Relaxed point defects in Hf7TiO16 (P-1)

Each is one defect in a periodic cell, named by the atoms that it adds and removes. Nearby atoms may have rearranged, and its site needn't be the most stable one. Unless it was free, the lattice is the bulk crystal's, which may come from another functional.

Ti in place of one O atom (Hf28O63Ti5, charge +2), loosely relaxed in r2SCAN:
96
Lattice="5.0514 -3.9134 -7.8987 -6.2215 -8.1871 0.0004 -5.5489 4.2761 -7.8934" pbc="T T T"
O -5.403 -6.609 -14.871
O -2.28 -2.546 -14.85
O -5.409 -3.868 -13.899
O -2.313 0.238 -13.938
Hf -6.459 -7.686 -13.534
Hf -3.356 -3.608 -13.513
O -4.529 -8.363 -12.93
O -1.401 -4.319 -12.825
Hf -6.264 -4.623 -12.079
Hf -3.148 -0.47 -12.074
O -4.064 -4.997 -11.947
O -0.966 -0.832 -11.879
O -5.965 -6.678 -11.686
Ti -0.898 -5.823 -11.708
O -2.809 -2.57 -11.71
Hf -3.819 -7.081 -11.563
Hf -0.621 -2.833 -11.465
O -2.62 -8.77 -10.968
O -7.969 -4.721 -10.875
O 0.473 -4.705 -10.859
O -4.81 -0.56 -10.935
O -5.493 -3.304 -10.736
O -2.417 0.86 -10.666
O -2.459 -5.998 -10.146
Hf -3.554 -3.937 -10.119
O -7.925 -1.905 -9.964
Hf -0.491 0.18 -10.049
O 0.51 -1.922 -9.888
O -4.746 2.206 -9.946
O -4.601 -7.791 -9.736
O -1.499 -3.694 -9.702
Hf -3.626 -9.818 -9.566
Ti -8.928 -5.742 -9.61
Hf -5.861 -1.658 -9.591
Ti -0.459 -5.774 -9.308
O -1.737 -10.512 -8.967
O -7.102 -6.375 -8.962
O -3.947 -2.315 -8.955
O 1.321 -6.437 -8.921
O -4.568 -5.089 -8.809
O -1.532 -0.929 -8.715
Hf -3.456 -6.748 -8.153
Hf -8.797 -2.679 -8.159
Hf -0.416 -2.642 -8.093
Hf -5.639 1.446 -8.138
O -1.266 -7.09 -7.985
O -6.586 -3.049 -7.998
O -3.505 1.034 -7.965
O -3.163 -8.819 -7.768
O -8.502 -4.751 -7.79
O 0.019 -4.652 -7.719
O -5.406 -0.664 -7.716
Hf -1.012 -9.211 -7.582
Hf -6.277 -5.102 -7.612
Hf -3.227 -1.017 -7.559
Hf 2.155 -5.115 -7.542
O -5.147 -6.832 -7.035
O -2.095 -2.681 -6.916
O -2.708 -5.442 -6.774
O -7.97 -1.352 -6.77
O 0.461 -1.41 -6.8
O -4.931 2.74 -6.749
Ti -6.166 -1.986 -6.35
Hf -3.005 2.076 -6.189
Hf -0.811 -6.106 -6.102
Ti 2.313 -2.059 -6.114
O -5.165 -4.101 -6.037
O -2.061 0.021 -5.995
O -1.878 -9.963 -5.767
O -7.136 -5.88 -5.801
Hf -6.147 -7.964 -5.676
O 1.268 -5.863 -5.737
Hf -3.126 -3.813 -5.599
O -4.188 -1.781 -5.65
O -4.255 -8.566 -5.058
O -1.176 -4.456 -4.981
O -7.144 -3.096 -4.867
O -1.842 -7.202 -4.769
O 1.297 -3.059 -4.834
O -4.031 1.015 -4.748
Hf -6.023 -4.931 -4.263
Hf -2.856 -0.685 -4.17
O -3.852 -5.2 -4.015
O -0.699 -1.088 -4.033
O -5.722 -6.922 -3.824
O -2.602 -2.768 -3.78
Hf -3.541 -7.294 -3.653
Hf -0.391 -3.142 -3.648
O -5.23 -3.435 -2.91
O -2.16 0.571 -2.759
Hf -3.297 -4.168 -2.201
Hf -0.197 -0.079 -2.193
O -4.365 -7.977 -1.816
O -1.247 -3.891 -1.818
O -4.376 -5.218 -0.858
O -1.253 -1.154 -0.844

Ti in place of one O atom (Hf28O63Ti5, charge +4), loosely relaxed in r2SCAN:
96
Lattice="5.0514 -3.9134 -7.8987 -6.2215 -8.1871 0.0004 -5.5489 4.2761 -7.8934" pbc="T T T"
O -5.45 -6.608 -14.874
O -2.287 -2.63 -14.871
O -2.38 0.269 -14.007
O -5.433 -3.891 -13.884
Hf -6.49 -7.696 -13.547
Hf -3.378 -3.64 -13.476
O -4.541 -8.346 -12.957
O -1.411 -4.322 -12.805
Hf -6.277 -4.625 -12.06
Hf -3.155 -0.481 -12.068
O -4.073 -4.992 -11.936
O -0.972 -0.837 -11.89
O -5.983 -6.676 -11.708
Ti -0.875 -5.829 -11.716
O -2.801 -2.576 -11.689
Hf -3.824 -7.056 -11.602
Hf -0.607 -2.839 -11.474
O -2.613 -8.754 -11.04
O -7.986 -4.714 -10.867
O -4.815 -0.569 -10.94
O 0.474 -4.694 -10.848
O -5.499 -3.311 -10.723
O -2.41 0.852 -10.663
O -2.432 -5.981 -10.159
Hf -3.564 -3.933 -10.11
Hf -0.477 0.196 -10.064
O -7.938 -1.914 -9.953
O 0.53 -1.93 -9.857
O -4.751 2.207 -9.944
O -4.578 -7.769 -9.78
Hf -3.582 -9.746 -9.676
O -1.5 -3.686 -9.669
Ti -8.923 -5.753 -9.609
Hf -5.861 -1.666 -9.589
Ti -0.448 -5.726 -9.317
O -1.769 -10.508 -8.986
O -7.092 -6.37 -8.975
O 1.302 -6.471 -8.921
O -3.943 -2.306 -8.948
O -4.559 -5.101 -8.801
O -1.539 -0.888 -8.693
Hf -3.447 -6.748 -8.158
Hf -5.614 1.433 -8.154
Hf -8.819 -2.687 -8.135
Hf -0.56 -2.608 -8.12
O -1.255 -7.059 -7.975
O -6.59 -3.052 -7.99
O -3.509 1.041 -7.969
O -3.167 -8.845 -7.804
O -8.509 -4.757 -7.793
O 0.218 -4.506 -7.78
O -5.411 -0.665 -7.712
Hf -1.019 -9.198 -7.591
Hf -6.276 -5.108 -7.624
Hf 2.207 -5.288 -7.523
Hf -3.269 -0.991 -7.547
O -5.137 -6.884 -7.032
O -2.13 -2.649 -6.902
O 0.654 -1.546 -6.864
O -2.687 -5.424 -6.785
O -7.992 -1.377 -6.745
O -4.961 2.722 -6.736
Ti -6.185 -1.989 -6.355
Hf -3.012 2.091 -6.194
Hf -0.822 -6.121 -6.077
O -5.148 -4.131 -6.05
O -2.052 0.005 -6.003
Ti 2.313 -1.917 -5.91
O -7.129 -5.909 -5.821
O -1.925 -9.94 -5.746
Hf -6.19 -7.965 -5.696
O 1.267 -5.903 -5.718
Hf -3.125 -3.819 -5.583
O -4.213 -1.784 -5.623
O -4.25 -8.595 -4.995
O -1.15 -4.432 -5.008
O -7.128 -3.096 -4.886
O -1.86 -7.194 -4.756
O 1.34 -3.009 -4.751
O -4.02 1.013 -4.751
Hf -5.995 -4.934 -4.302
Hf -2.862 -0.693 -4.166
O -0.689 -1.089 -4.055
O -3.837 -5.195 -4.012
O -5.701 -6.942 -3.88
O -2.597 -2.768 -3.771
Hf -3.523 -7.243 -3.576
Hf -0.405 -3.146 -3.628
O -5.226 -3.448 -2.933
O -2.168 0.574 -2.757
Hf -3.307 -4.165 -2.188
Hf -0.203 -0.082 -2.199
O -4.389 -7.96 -1.804
O -1.247 -3.9 -1.817
O -4.394 -5.231 -0.861
O -1.255 -1.156 -0.839

Ti in place of one O atom (Hf28O63Ti5, charge +6), loosely relaxed in r2SCAN:
96
Lattice="5.0514 -3.9134 -7.8987 -6.2215 -8.1871 0.0004 -5.5489 4.2761 -7.8934" pbc="T T T"
O -5.466 -6.613 -14.906
O -2.277 -2.665 -14.866
O -2.369 0.261 -13.977
O -5.435 -3.906 -13.872
Hf -6.497 -7.705 -13.567
Hf -3.374 -3.683 -13.467
O -4.528 -8.333 -13.008
O -1.406 -4.405 -12.775
Hf -6.289 -4.644 -12.055
Hf -3.151 -0.491 -12.052
O -4.074 -5.026 -11.92
O -0.975 -0.853 -11.895
O -6 -6.704 -11.726
O -2.79 -2.607 -11.697
Hf -3.896 -7.093 -11.628
Ti -1.109 -5.873 -11.588
Hf -0.627 -2.857 -11.467
O -2.637 -8.75 -11.097
O -4.825 -0.563 -10.958
O 0.335 -4.798 -10.863
O -8.004 -4.727 -10.872
O -5.495 -3.309 -10.741
O -2.414 0.827 -10.649
O -2.343 -5.931 -10.186
Hf -3.573 -3.891 -10.097
Hf -0.478 0.184 -10.078
O -7.949 -1.904 -9.965
O -4.748 2.211 -9.95
O 0.531 -1.911 -9.867
O -4.563 -7.742 -9.794
Hf -3.569 -9.732 -9.684
Ti -8.919 -5.766 -9.615
O -1.497 -3.65 -9.607
Hf -5.875 -1.65 -9.647
Ti -0.3 -5.65 -9.08
O -1.755 -10.478 -9.022
O -7.082 -6.372 -9.003
O -3.957 -2.276 -8.963
O 1.35 -6.399 -8.95
O -4.537 -5.107 -8.812
O -1.52 -0.852 -8.656
Hf -8.837 -2.694 -8.157
Hf -5.6 1.436 -8.168
Hf -3.47 -6.737 -8.112
Hf -0.554 -2.538 -8.117
O -1.162 -6.965 -7.992
O -6.575 -3.055 -8.028
O -3.516 1.027 -7.964
O -3.113 -8.785 -7.836
O -8.5 -4.76 -7.805
O 0.278 -4.479 -7.739
O -5.442 -0.676 -7.73
Hf -1.004 -9.202 -7.596
Hf -6.284 -5.136 -7.642
Hf 2.29 -5.283 -7.452
Hf -3.266 -0.994 -7.542
O -5.144 -6.886 -7.034
O -2.116 -2.652 -6.905
O 0.69 -1.531 -6.863
O -2.673 -5.446 -6.754
O -7.954 -1.424 -6.743
O -4.965 2.695 -6.72
Ti -6.133 -2.015 -6.498
Hf -3.02 2.064 -6.199
O -5.163 -4.138 -6.09
Hf -0.827 -6.124 -5.983
O -2.076 -0.007 -5.978
Ti 2.312 -1.912 -5.881
O -1.927 -9.943 -5.758
O -7.135 -5.922 -5.838
Hf -6.209 -7.972 -5.685
O 1.275 -5.923 -5.706
O -4.236 -1.808 -5.72
Hf -3.139 -3.805 -5.602
O -4.261 -8.582 -4.99
O -1.16 -4.42 -4.989
O -7.052 -3.052 -4.898
O -1.867 -7.214 -4.728
O 1.349 -3.009 -4.742
O -4.034 0.995 -4.725
Hf -5.985 -4.948 -4.328
Hf -2.891 -0.698 -4.152
O -0.712 -1.077 -4.051
O -3.847 -5.195 -4.025
O -5.721 -6.943 -3.884
O -2.628 -2.76 -3.789
Hf -3.544 -7.248 -3.572
Hf -0.405 -3.122 -3.63
O -5.246 -3.428 -2.978
O -2.221 0.533 -2.707
Hf -3.308 -4.174 -2.23
Hf -0.21 -0.078 -2.201
O -4.402 -7.939 -1.804
O -1.261 -3.885 -1.833
O -4.366 -5.171 -0.838
O -1.216 -1.142 -0.796

Ti in place of one O atom (Hf28O63Ti5, charge +3, atomic moments summing to 0.7 μB), relaxed in r2SCAN:
96
Lattice="5.0514 -3.9134 -7.8987 -6.2215 -8.1871 0.0004 -5.5489 4.2761 -7.8934" pbc="T T T"
O -5.425 -6.616 -14.882
O -2.29 -2.598 -14.87
O -2.329 0.226 -13.957
O -5.418 -3.879 -13.895
Hf -6.463 -7.694 -13.538
Hf -3.369 -3.631 -13.487
O -4.527 -8.351 -12.944
O -1.409 -4.32 -12.808
Hf -6.27 -4.623 -12.072
Hf -3.149 -0.476 -12.06
O -4.072 -4.991 -11.943
O -0.958 -0.837 -11.871
O -5.969 -6.678 -11.692
Ti -0.867 -5.832 -11.728
O -2.803 -2.574 -11.697
Hf -3.817 -7.059 -11.584
Hf -0.612 -2.837 -11.458
O -2.618 -8.76 -11.01
O -7.978 -4.719 -10.878
O -4.815 -0.567 -10.934
O 0.473 -4.694 -10.85
O -5.497 -3.308 -10.731
O -2.411 0.859 -10.664
O -2.442 -5.985 -10.153
Hf -3.558 -3.934 -10.112
Hf -0.482 0.187 -10.052
O -7.933 -1.911 -9.965
O -4.749 2.208 -9.945
O -4.585 -7.777 -9.762
O 0.527 -1.933 -9.842
O -1.504 -3.686 -9.678
Hf -3.591 -9.764 -9.63
Ti -8.926 -5.743 -9.613
Hf -5.867 -1.663 -9.591
Ti -0.453 -5.744 -9.318
O -1.75 -10.502 -8.98
O -7.1 -6.372 -8.972
O 1.316 -6.451 -8.924
O -3.954 -2.311 -8.949
O -4.568 -5.093 -8.809
O -1.561 -0.908 -8.711
Hf -3.449 -6.737 -8.155
Hf -8.808 -2.684 -8.156
Hf -5.621 1.439 -8.151
Hf -0.534 -2.611 -8.095
O -1.251 -7.063 -7.979
O -6.592 -3.051 -7.995
O -3.508 1.039 -7.968
O -3.154 -8.817 -7.797
O -8.509 -4.756 -7.797
O 0.14 -4.564 -7.745
O -5.414 -0.661 -7.711
Hf -1.009 -9.202 -7.585
Hf -6.279 -5.105 -7.62
Hf 2.2 -5.228 -7.522
Hf -3.268 -0.999 -7.548
O -5.145 -6.852 -7.045
O -2.142 -2.662 -6.91
O -2.695 -5.425 -6.781
O 0.528 -1.475 -6.832
O -7.986 -1.364 -6.759
O -4.946 2.721 -6.735
Ti -6.187 -1.989 -6.354
Hf -3.006 2.081 -6.189
Hf -0.814 -6.107 -6.092
O -5.159 -4.118 -6.046
Ti 2.349 -2.012 -6.006
O -2.063 0.009 -6
O -1.881 -9.957 -5.758
O -7.133 -5.894 -5.813
Hf -6.152 -7.986 -5.7
O 1.27 -5.891 -5.725
Hf -3.136 -3.818 -5.583
O -4.219 -1.782 -5.614
O -4.255 -8.562 -5.049
O -1.167 -4.44 -4.998
O -7.136 -3.091 -4.88
O -1.845 -7.195 -4.768
O 1.315 -3.053 -4.793
O -4.022 1.019 -4.739
Hf -6.008 -4.935 -4.289
Hf -2.856 -0.687 -4.166
O -3.848 -5.202 -4.019
O -0.699 -1.086 -4.039
O -5.722 -6.931 -3.852
O -2.602 -2.768 -3.774
Hf -3.541 -7.28 -3.635
Hf -0.394 -3.144 -3.642
O -5.229 -3.446 -2.917
O -2.17 0.57 -2.743
Hf -3.301 -4.173 -2.2
Hf -0.198 -0.077 -2.2
O -4.376 -7.969 -1.817
O -1.248 -3.894 -1.818
O -4.381 -5.221 -0.857
O -1.247 -1.148 -0.83

Ti in place of one O atom (Hf28O63Ti5, charge +5, atomic moments summing to 0.9 μB), loosely relaxed in r2SCAN:
96
Lattice="5.0514 -3.9134 -7.8987 -6.2215 -8.1871 0.0004 -5.5489 4.2761 -7.8934" pbc="T T T"
O -5.456 -6.604 -14.892
O -2.248 -2.641 -14.834
O -2.365 0.268 -13.983
O -5.426 -3.903 -13.863
Hf -6.492 -7.697 -13.565
Hf -3.36 -3.674 -13.471
O -4.522 -8.327 -13
O -1.379 -4.392 -12.793
Hf -6.293 -4.631 -12.062
Hf -3.15 -0.495 -12.064
O -4.059 -5.013 -11.919
O -0.967 -0.84 -11.903
O -5.999 -6.685 -11.723
O -2.788 -2.598 -11.704
Hf -3.9 -7.087 -11.595
Hf -0.595 -2.846 -11.505
Ti -1.172 -5.74 -11.424
O -2.647 -8.751 -11.068
O -4.825 -0.571 -10.961
O 0.435 -4.763 -10.912
O -8.012 -4.719 -10.886
O -5.512 -3.313 -10.73
O -2.423 0.838 -10.662
O -2.546 -6.023 -10.092
Hf -3.6 -3.913 -10.093
Hf -0.499 0.182 -10.07
O -7.944 -1.906 -9.967
O -4.747 2.21 -9.955
O 0.529 -1.955 -9.887
O -4.616 -7.779 -9.785
Hf -3.586 -9.747 -9.681
O -1.491 -3.764 -9.726
Ti -8.929 -5.756 -9.623
Hf -5.871 -1.649 -9.619
Ti -0.285 -5.795 -9.163
O -1.77 -10.492 -9.003
O -7.102 -6.373 -8.992
O -3.95 -2.279 -8.976
O 1.425 -6.477 -8.902
O -4.576 -5.078 -8.775
O -1.524 -0.909 -8.708
Hf -0.538 -2.621 -8.153
Hf -5.601 1.434 -8.159
Hf -3.46 -6.737 -8.143
Hf -8.827 -2.677 -8.143
O -6.575 -3.038 -7.996
O -3.51 1.034 -7.978
O -1.201 -7.031 -7.944
O -3.145 -8.807 -7.828
O -8.502 -4.748 -7.809
O 0.297 -4.499 -7.78
O -5.427 -0.678 -7.715
Hf -1.015 -9.2 -7.593
Hf -6.295 -5.125 -7.632
Hf -3.249 -0.995 -7.561
Hf 2.271 -5.277 -7.468
O -5.165 -6.878 -7.045
O -2.113 -2.691 -6.96
O 0.671 -1.564 -6.891
O -2.696 -5.45 -6.757
O -7.951 -1.424 -6.723
O -4.949 2.718 -6.74
Ti -6.11 -2.028 -6.415
Hf -3.004 2.086 -6.212
O -5.187 -4.076 -6.064
Hf -0.822 -6.124 -6.018
O -2.043 0.003 -6.018
Ti 2.302 -1.912 -5.902
O -1.93 -9.935 -5.761
O -7.132 -5.884 -5.809
O -4.173 -1.795 -5.754
Hf -6.203 -7.946 -5.687
O 1.275 -5.917 -5.709
Hf -3.127 -3.797 -5.61
O -4.264 -8.578 -5.006
O -1.154 -4.415 -5.011
O -7.03 -3.005 -4.798
O 1.346 -3.008 -4.751
O -4.011 1.01 -4.769
O -1.869 -7.196 -4.737
Hf -5.993 -4.881 -4.284
Hf -2.881 -0.696 -4.177
O -0.696 -1.079 -4.059
O -3.868 -5.164 -4.019
O -5.715 -6.918 -3.881
O -2.615 -2.765 -3.795
Hf -3.549 -7.235 -3.577
Hf -0.401 -3.128 -3.637
O -5.273 -3.377 -2.86
O -2.193 0.55 -2.743
Hf -3.293 -4.169 -2.217
Hf -0.209 -0.076 -2.205
O -4.399 -7.943 -1.809
O -1.243 -3.894 -1.83
O -4.376 -5.202 -0.852
O -1.219 -1.144 -0.81

One O vacancy (Hf56O127Ti8, charge +2), relaxed in r2SCAN:
191
Lattice="10.6003 -8.1895 -0.0053 11.2729 4.2737 -7.8992 1.1701 12.1004 7.8983" pbc="T T T"
O 17.214 -1.433 -6.787
O 11.995 2.719 -6.674
Hf 13.872 1.872 -6.354
Ti 18.997 -2.031 -6.161
O 14.753 -0.046 -6.065
O 9.385 4.1 -6.065
O 21.085 -1.819 -5.8
O 15.842 2.282 -5.833
Hf 16.848 0.243 -5.692
Hf 11.337 4.385 -5.718
O 18.77 -0.441 -5.106
O 18.104 -3.07 -4.866
O 15.81 5.07 -4.928
O 21.202 0.943 -4.811
O 12.847 1.048 -4.784
Hf 16.985 3.358 -4.259
Hf 13.902 -0.734 -4.199
Hf 8.576 3.363 -4.216
Hf 11.723 7.463 -4.229
O 16.099 -1.113 -4.068
O 10.779 3.003 -4.08
O 19.17 2.99 -4.043
O 12.232 5.195 -4.026
O 13.91 7.116 -4.04
O 8.926 1.28 -3.875
O 17.321 1.279 -3.894
O 14.189 -2.794 -3.827
Hf 16.385 -3.18 -3.682
Hf 11.091 0.896 -3.69
Hf 19.496 0.892 -3.688
Hf 14.326 5.146 -3.521
O 15.14 3.246 -3.299
O 12.176 -0.84 -3.054
O 6.919 3.307 -3.085
O 10.001 7.316 -3.066
O 11.518 -3.476 -2.809
O 6.237 0.545 -2.836
O 14.636 0.515 -2.803
O 9.366 4.708 -2.844
O 17.675 4.673 -2.81
O 12.434 8.738 -2.837
Hf 13.454 -4.175 -2.21
Hf 8.2 -0.097 -2.243
Hf 16.607 -0.095 -2.25
Hf 11.275 3.995 -2.221
Hf 19.67 3.996 -2.243
Hf 14.4 8.132 -2.231
O 9.204 -2.107 -2.086
O 3.815 1.96 -2.088
O 12.228 1.971 -2.109
O 7.022 6.079 -2.098
O 15.407 6.069 -2.088
O 10.035 10.156 -2.11
O 15.543 -3.919 -1.868
O 10.253 0.201 -1.875
O 18.671 0.188 -1.883
O 21.76 4.289 -1.856
O 16.455 8.362 -1.86
Ti 11.252 -1.887 -1.763
O 13.363 4.288 -1.828
Ti 9.071 6.302 -1.765
Hf 5.883 2.216 -1.686
Hf 14.286 2.216 -1.693
Ti 17.512 6.297 -1.747
Hf 12.085 10.428 -1.694
O 16.254 1.648 -1.209
O 10.913 5.702 -1.174
O 19.292 5.691 -1.155
O 13.064 -2.495 -1.123
O 7.823 1.578 -1.126
O 14.018 9.771 -1.143
O 7.149 -1.174 -0.894
O 15.582 -1.159 -0.883
O 10.267 2.948 -0.853
O 13.381 7.013 -0.892
O 16.473 11.116 -0.854
O 12.441 -5.262 -0.835
O 18.687 2.955 -0.837
O 21.817 7.037 -0.829
Hf 8.308 -2.872 -0.288
Hf 2.961 1.196 -0.269
Hf 11.371 1.199 -0.276
Hf 6.123 5.326 -0.286
Hf 9.18 9.391 -0.277
Hf 17.591 9.381 -0.293
Hf 12.325 13.515 -0.27
Hf 14.506 5.315 -0.226
O 10.463 -3.266 -0.108
O 5.16 0.857 -0.075
O 13.579 0.867 -0.085
O 8.28 4.926 -0.12
O 16.674 4.935 -0.103
O 19.782 9.044 -0.08
O 11.384 9.054 -0.075
O 14.489 13.061 -0.133
O 9.477 7.303 0.038
O 17.88 7.303 0.048
O 8.553 -4.947 0.11
O 3.233 -0.882 0.107
O 11.654 -0.871 0.055
O 6.356 3.238 0.127
O 14.777 3.237 0.108
O 12.577 11.439 0.107
Hf 10.72 -5.322 0.284
Hf 5.468 -1.208 0.254
Hf 13.874 -1.202 0.261
Hf 8.524 2.858 0.283
Hf 16.939 2.863 0.277
Hf 11.672 6.984 0.265
Hf 20.064 6.974 0.256
Hf 14.739 10.981 0.272
O 6.566 -2.945 0.84
O 4.39 5.249 0.845
O 9.681 1.166 0.883
O 12.783 5.244 0.858
O 7.479 9.342 0.86
O 15.889 9.319 0.862
O 10.617 13.452 0.859
O 1.304 1.127 0.953
O 8.999 -1.589 1.127
O 3.777 2.516 1.092
O 12.18 2.492 1.112
O 6.821 6.601 1.129
O 9.988 10.678 1.12
O 15.22 6.601 1.152
Hf 10.941 -2.219 1.676
Ti 5.574 1.902 1.724
Ti 13.991 1.885 1.748
Hf 8.748 5.959 1.687
Hf 17.154 5.957 1.698
Ti 11.796 10.063 1.745
O 4.394 8.005 1.849
O 12.805 7.996 1.844
O 6.551 -0.19 1.87
O 1.294 3.901 1.869
O 9.696 3.906 1.875
O 7.514 12.1 1.872
O 13.008 -1.963 2.077
O 7.622 2.095 2.084
O 16.05 2.106 2.084
O 10.815 6.226 2.084
O 19.228 6.225 2.079
O 13.856 10.293 2.092
Hf 8.63 0.092 2.234
Hf 3.377 4.182 2.204
Hf 11.776 4.156 2.222
Hf 6.449 8.284 2.239
Hf 9.597 12.349 2.218
Hf 14.852 8.28 2.256
O 10.585 -0.553 2.833
O 5.299 3.444 2.824
O 13.724 3.469 2.81
O 8.412 7.645 2.823
O 16.819 7.643 2.835
O 11.557 11.677 2.789
O 13.058 0.842 3.023
O 10.88 9.036 3.033
O 7.715 4.872 3.097
O 16.134 4.876 3.098
Hf 8.847 3.176 3.683
Hf 3.557 7.295 3.659
Hf 11.965 7.286 3.663
Hf 6.668 11.367 3.68
O 11.049 2.786 3.843
O 8.873 10.983 3.832
O 5.721 6.916 3.871
O 14.126 6.911 3.872
O 3.875 5.2 4.021
O 12.276 5.183 4.031
O 9.126 1.109 4.057
O 6.955 9.306 4.065
Hf 11.342 0.724 4.203
Hf 6.027 4.815 4.228
Hf 14.441 4.816 4.224
Hf 9.155 8.913 4.21
O 1.862 7.22 4.8
O 10.278 7.21 4.801
O 7.117 3.054 4.864
O 4.941 11.26 4.866
O 9.59 4.435 5.082
O 4.274 8.635 5.077
Hf 11.559 3.811 5.66
Hf 6.216 7.929 5.68
O 7.177 5.866 5.797
O 1.954 9.99 5.83
O 13.611 4.091 6.043
O 8.299 8.179 6.028
Ti 4.018 10.223 6.104
Hf 9.251 6.129 6.209
O 11.189 5.478 6.792
O 5.798 9.6 6.793

One Hf vacancy (Hf27O64Ti4, charge -4), loosely relaxed in r2SCAN:
95
Lattice="5.0512 -3.9131 -7.8986 -6.2216 -8.187 0.0004 -5.5488 4.2759 -7.8934" pbc="T T T"
O -2.328 -2.607 -14.977
O -5.429 -6.642 -14.873
O -5.372 -3.956 -13.986
O -2.276 0.086 -13.957
Hf -6.482 -7.717 -13.55
Hf -3.358 -3.674 -13.593
O -1.408 -4.358 -12.984
O -4.522 -8.392 -12.946
Hf -6.433 -4.539 -12.093
Hf -3.153 -0.521 -12.143
O -4.081 -5.024 -11.955
O -0.986 -0.944 -11.935
O -2.859 -2.636 -11.781
O -5.987 -6.722 -11.733
Hf -3.808 -7.086 -11.568
Hf -0.698 -3.025 -11.573
O -2.67 -8.771 -10.96
O -4.853 -0.625 -11.015
O 0.403 -4.756 -10.935
O -7.928 -4.868 -10.792
O -5.532 -3.338 -10.727
O -2.44 0.769 -10.733
Hf -3.595 -4.011 -10.151
Hf -0.53 0.119 -10.117
O -2.597 -6.009 -9.986
O 0.455 -1.945 -9.999
O -4.766 2.119 -10.049
O -4.653 -7.824 -9.751
O -1.55 -3.703 -9.766
O -7.899 -1.809 -9.839
Hf -3.688 -9.894 -9.576
Ti -0.494 -5.828 -9.641
Ti -8.948 -5.719 -9.637
Hf -5.896 -1.662 -9.587
O -9.985 -3.878 -9.499
O -1.765 -10.533 -9.001
O 1.311 -6.427 -9.026
O -3.949 -2.356 -8.994
O -7.126 -6.491 -8.922
O -4.65 -5.1 -8.821
O -1.552 -1 -8.781
Hf -8.819 -2.724 -8.254
Hf -3.461 -6.766 -8.175
Hf -0.4 -2.709 -8.176
Hf -5.651 1.435 -8.212
O -1.318 -7.162 -8.007
O -6.588 -3.059 -7.971
O 1.799 -3.058 -8.004
O -3.507 1.016 -7.994
O -0.093 -4.768 -7.866
O -3.215 -8.841 -7.786
O -8.463 -4.789 -7.774
O -5.403 -0.65 -7.799
Hf -1.046 -9.242 -7.59
Hf -6.321 -5.128 -7.625
Hf 2.118 -5.109 -7.649
Hf -3.243 -1.059 -7.607
O -5.156 -6.826 -7.017
O -2.072 -2.715 -6.983
O -2.754 -5.424 -6.839
O -7.996 -1.445 -6.767
O 0.37 -1.376 -6.846
O -4.931 2.7 -6.78
Hf -0.849 -6.146 -6.193
Ti -6.224 -2.064 -6.155
Hf -3.003 2.047 -6.218
O -5.216 -4.086 -6.08
Ti 2.182 -1.92 -6.126
O -2.06 0.021 -6.017
O -1.95 -10.018 -5.806
O -7.162 -5.863 -5.808
O 1.24 -5.893 -5.837
O -4.143 -1.81 -5.804
Hf -6.152 -7.9 -5.626
Hf -3.168 -3.829 -5.622
O -4.325 -8.715 -5.115
O -1.194 -4.454 -5.063
O -1.791 -7.236 -4.91
O 1.276 -3.126 -4.921
O -7.122 -3.075 -4.85
O -4.057 0.968 -4.808
Hf -6 -4.854 -4.215
Hf -2.903 -0.716 -4.202
O -3.93 -4.982 -4.056
O -0.701 -1.113 -4.084
O -5.909 -6.877 -3.831
O -2.602 -2.746 -3.827
Hf -0.414 -3.166 -3.704
O -2.205 0.541 -2.821
O -5.369 -3.473 -2.734
Hf -3.356 -4.24 -2.253
Hf -0.099 -0.056 -2.286
O -1.254 -3.86 -1.897
O -4.416 -5.254 -0.859
O -1.235 -1.153 -0.912
